Relaxed structures: F-43m AgI(110) on I41/amd HfSiO4(100)

4 cells of AgI(110) on 3 of HfSiO4(100), with [001] along [010]; the film is strained by +0.7% and −2.9% in the plane and +1.2% along its normal. The learned potential PET-MAD placed the film on the substrate, for up to three pairs of terminations. DFT then relaxed up to 6 Å on each side of the interface, with the rest of the substrate held and the rest of the film rigid, and the same atoms of each slab alone.

The interface (32 Ag, 36 Hf, 32 I, 144 O and 36 Si atoms), relaxed in r2SCAN+rVV10:
280
Lattice="0 6.557 0 -17.8875 0 0 0 0 50.4" pbc="T T F"
O -12.177 0.001 6.584
O -6.214 0.001 6.584
O -0.252 0.001 6.584
O -13.166 3.277 6.584
O -7.203 3.277 6.584
O -1.241 3.277 6.584
O -14.525 1.182 7.637
O -8.563 1.182 7.637
O -2.6 1.182 7.637
O -16.778 2.094 7.635
O -10.816 2.094 7.635
O -4.853 2.094 7.635
Si -11.962 3.277 7.64
Si -5.999 3.277 7.64
Si -0.037 3.277 7.64
O -16.779 4.462 7.635
O -10.817 4.462 7.635
O -4.854 4.462 7.635
O -14.526 5.371 7.635
O -8.564 5.371 7.635
O -2.601 5.371 7.635
Si -13.38 6.555 7.641
Si -7.418 6.555 7.641
Si -1.455 6.555 7.641
Hf -14.837 3.277 7.818
Hf -8.875 3.277 7.818
Hf -2.912 3.277 7.818
Hf -16.468 6.556 7.817
Hf -10.506 6.556 7.817
Hf -4.543 6.556 7.817
O -12.94 3.279 8.99
O -6.978 3.279 8.99
O -1.015 3.279 8.99
O -12.4 6.555 8.989
O -6.438 6.555 8.989
O -0.475 6.555 8.989
O -15.3 3.279 9.837
O -9.338 3.279 9.837
O -3.375 3.279 9.837
O -16.005 6.555 9.838
O -10.043 6.555 9.838
O -4.08 6.555 9.838
Hf -11.947 0 11.041
Hf -5.984 0 11.041
Hf -0.022 0 11.041
Si -16.388 3.277 11.05
Hf -13.394 3.279 11.041
Si -10.425 3.277 11.05
Hf -7.432 3.279 11.041
Si -4.463 3.277 11.05
Hf -1.469 3.279 11.041
Si -14.916 6.556 11.049
Si -8.953 6.556 11.049
Si -2.991 6.556 11.049
O -13.844 1.214 11.052
O -7.882 1.214 11.052
O -1.919 1.214 11.052
O -17.46 2.063 11.053
O -11.498 2.063 11.053
O -5.535 2.063 11.053
O -17.459 4.492 11.053
O -11.497 4.492 11.053
O -5.534 4.492 11.053
O -13.844 5.342 11.052
O -7.881 5.342 11.052
O -1.919 5.342 11.052
O -15.983 0 12.264
O -10.021 0 12.264
O -4.058 0 12.264
O -15.32 3.279 12.264
O -9.358 3.279 12.264
O -3.395 3.279 12.264
O -12.339 0 13.116
O -6.376 0 13.116
O -0.414 0 13.116
O -13.002 3.279 13.116
O -7.039 3.279 13.116
O -1.077 3.279 13.116
Hf -16.397 0 14.329
Si -13.416 0 14.329
Hf -10.434 0 14.329
Si -7.453 0 14.329
Hf -4.472 0 14.329
Si -1.491 0 14.329
O -14.492 1.213 14.329
O -8.53 1.213 14.329
O -2.567 1.213 14.329
O -16.811 2.065 14.329
O -10.848 2.065 14.329
O -4.886 2.065 14.329
Hf -14.906 3.279 14.329
Si -11.925 3.279 14.329
Hf -8.944 3.279 14.329
Si -5.963 3.279 14.329
Hf -2.981 3.279 14.329
Si 0 3.279 14.329
O -16.811 4.492 14.329
O -10.848 4.492 14.329
O -4.886 4.492 14.329
O -14.492 5.344 14.329
O -8.53 5.344 14.329
O -2.567 5.344 14.329
O -12.339 0 15.543
O -6.376 0 15.543
O -0.414 0 15.543
O -13.002 3.279 15.543
O -7.039 3.279 15.543
O -1.077 3.279 15.543
O -15.983 0 16.395
O -10.021 0 16.395
O -4.058 0 16.395
O -15.32 3.279 16.395
O -9.358 3.279 16.395
O -3.395 3.279 16.395
Si -14.906 0 17.608
Hf -11.925 0 17.608
Si -8.944 0 17.608
Hf -5.963 0 17.608
Si -2.981 0 17.608
Hf 0 0 17.608
O -13.83 1.213 17.608
O -7.867 1.213 17.608
O -1.904 1.213 17.608
O -17.474 2.065 17.608
O -11.511 2.065 17.608
O -5.549 2.065 17.608
Si -16.397 3.279 17.608
Hf -13.416 3.279 17.608
Si -10.434 3.279 17.608
Hf -7.453 3.279 17.608
Si -4.472 3.279 17.608
Hf -1.491 3.279 17.608
O -17.474 4.492 17.608
O -11.511 4.492 17.608
O -5.549 4.492 17.608
O -13.83 5.344 17.608
O -7.867 5.344 17.608
O -1.904 5.344 17.608
O -15.983 0 18.821
O -10.021 0 18.821
O -4.058 0 18.821
O -15.32 3.279 18.821
O -9.358 3.279 18.821
O -3.395 3.279 18.821
O -12.339 0 19.673
O -6.376 0 19.673
O -0.414 0 19.673
O -13.002 3.279 19.673
O -7.039 3.279 19.673
O -1.077 3.279 19.673
Hf -10.419 0.001 20.885
Si -7.442 0.002 20.895
O -14.47 1.22 20.888
O -8.513 1.222 20.893
O -2.549 1.215 20.904
O -16.819 2.063 20.894
O -10.859 2.065 20.894
O -4.896 2.062 20.895
Hf -14.926 3.278 20.889
Si -11.929 3.28 20.883
Hf -8.96 3.285 20.891
Si -5.963 3.28 20.878
Hf -2.996 3.281 20.893
Si -0.005 3.278 20.884
O -16.811 4.486 20.885
O -10.861 4.494 20.879
O -4.893 4.492 20.866
O -14.473 5.337 20.884
O -8.518 5.345 20.873
O -2.551 5.341 20.883
Hf -16.378 6.554 20.901
Si -13.403 6.556 20.896
Hf -4.46 6.553 20.893
Si -1.475 6.555 20.899
O -13.013 3.289 22.105
O -7.051 3.304 22.092
O -1.091 3.289 22.097
O -6.358 6.543 22.108
O -0.371 6.529 22.101
O -12.322 6.551 22.116
O -3.448 3.333 22.946
O -9.973 6.522 22.915
O -4.038 6.496 22.931
O -15.9 6.556 22.931
O -15.35 3.277 22.967
O -9.398 3.319 22.955
O -1.895 1.195 24.054
Hf -13.432 3.272 24.114
Hf -7.468 3.275 24.099
Hf -1.533 3.257 24.113
Hf -5.901 0.006 24.17
O -7.846 1.196 24.158
O -11.511 2.082 24.212
O -5.566 2.101 24.205
O -7.813 5.359 24.244
O -1.877 5.353 24.246
Hf -17.847 6.542 24.167
Si -8.947 6.54 24.213
Hf -11.841 6.553 24.157
Si -2.994 6.551 24.209
O -13.804 1.196 24.305
O -17.478 2.071 24.265
Si -16.367 3.275 24.268
Si -10.377 3.27 24.284
Si -4.427 3.284 24.274
O -17.524 4.436 24.284
O -11.534 4.44 24.339
O -13.764 5.367 24.288
Si -14.924 6.539 24.268
O -5.569 4.463 24.357
O -4.14 0.05 25.33
O -16.133 6.454 25.314
O -10.11 6.519 25.307
O -9.173 3.242 25.362
O -3.242 3.215 25.362
O -15.184 3.331 25.373
I -1.101 0.814 27.206
I -6.543 0.795 27.292
Ag -3.769 1.673 27.343
Ag -9.007 2.196 27.541
Ag -15.699 3.797 27.534
I -11.615 1.336 27.648
I -15.354 0.896 28.029
Ag -9.761 6.49 29.196
Ag -13.736 2.609 29.296
I -3.78 3.889 29.345
I -8.226 4.172 29.51
Ag -1.933 6.028 29.521
I -17.523 4.148 29.616
Ag -5.816 5.788 29.635
Ag -14.99 5.294 29.868
I -12.276 4.73 30.071
I -14.805 0.888 31.916
I -10.333 0.888 31.916
I -5.861 0.888 31.916
I -1.389 0.888 31.916
Ag -17.041 2.601 31.916
Ag -12.569 2.601 31.916
Ag -8.097 2.601 31.916
Ag -3.625 2.601 31.916
I -17.041 4.167 34.247
I -12.569 4.167 34.247
I -8.097 4.167 34.247
I -3.625 4.167 34.247
Ag -14.805 5.879 34.247
Ag -10.333 5.879 34.247
Ag -5.861 5.879 34.247
Ag -1.389 5.879 34.247
I -14.805 0.888 36.578
I -10.333 0.888 36.578
I -5.861 0.888 36.578
I -1.389 0.888 36.578
Ag -17.041 2.601 36.578
Ag -12.569 2.601 36.578
Ag -8.097 2.601 36.578
Ag -3.625 2.601 36.578
I -17.041 4.167 38.91
I -12.569 4.167 38.91
I -8.097 4.167 38.91
I -3.625 4.167 38.91
Ag -14.805 5.879 38.909
Ag -10.333 5.879 38.909
Ag -5.861 5.879 38.909
Ag -1.389 5.879 38.909
I -14.796 1.017 41.158
I -10.324 1.017 41.158
I -5.852 1.017 41.158
I -1.38 1.017 41.158
Ag -17.03 2.819 41.407
Ag -12.558 2.819 41.407
Ag -8.086 2.819 41.407
Ag -3.614 2.819 41.407
Ag -14.814 4.952 42.235
Ag -10.342 4.952 42.235
Ag -5.87 4.952 42.235
Ag -1.398 4.952 42.235
I -17.048 4.251 43.769
I -12.576 4.251 43.769
I -8.105 4.251 43.769
I -3.633 4.251 43.769

The strained slab of F-43m AgI(110) alone (32 Ag and 32 I atoms), relaxed in r2SCAN+rVV10:
64
Lattice="0 6.557 0 -17.8875 0 0 0 0 30.24" pbc="T T F"
I -15.214 0.925 6.811
I -10.721 0.915 6.829
I -6.262 0.93 6.793
I -1.794 0.932 6.843
Ag -13.005 1.883 8.142
Ag -8.518 1.842 8.207
Ag -17.474 1.854 8.211
Ag -4.08 1.906 8.158
Ag -14.572 6.097 9.105
Ag -10.108 6.06 9.12
Ag -5.652 6.112 9.1
Ag -1.162 6.054 9.114
I -16.895 4.292 9.396
I -12.443 4.289 9.392
I -7.955 4.286 9.39
I -3.513 4.307 9.404
I -14.82 0.861 11.615
I -10.348 0.861 11.615
I -5.876 0.861 11.615
I -1.404 0.861 11.615
Ag -17.056 2.573 11.615
Ag -12.584 2.573 11.615
Ag -8.112 2.573 11.615
Ag -3.64 2.573 11.615
I -17.056 4.139 13.946
I -12.584 4.139 13.946
I -8.112 4.139 13.946
I -3.64 4.139 13.946
Ag -14.82 5.851 13.946
Ag -10.348 5.851 13.946
Ag -5.876 5.851 13.946
Ag -1.404 5.851 13.946
I -14.82 0.861 16.277
I -10.348 0.861 16.277
I -5.876 0.861 16.277
I -1.404 0.861 16.277
Ag -17.056 2.573 16.277
Ag -12.584 2.573 16.277
Ag -8.112 2.573 16.277
Ag -3.64 2.573 16.277
I -17.056 4.139 18.608
I -12.584 4.139 18.608
I -8.112 4.139 18.608
I -3.64 4.139 18.608
Ag -14.82 5.851 18.608
Ag -10.348 5.851 18.608
Ag -5.876 5.851 18.608
Ag -1.404 5.851 18.608
I -14.811 0.99 20.857
I -10.339 0.99 20.857
I -5.867 0.99 20.857
I -1.395 0.99 20.857
Ag -17.045 2.791 21.106
Ag -12.573 2.791 21.106
Ag -8.101 2.791 21.106
Ag -3.629 2.791 21.106
Ag -14.829 4.925 21.934
Ag -10.357 4.925 21.934
Ag -5.885 4.925 21.934
Ag -1.413 4.925 21.934
I -17.063 4.223 23.468
I -12.591 4.223 23.468
I -8.12 4.223 23.468
I -3.648 4.223 23.468
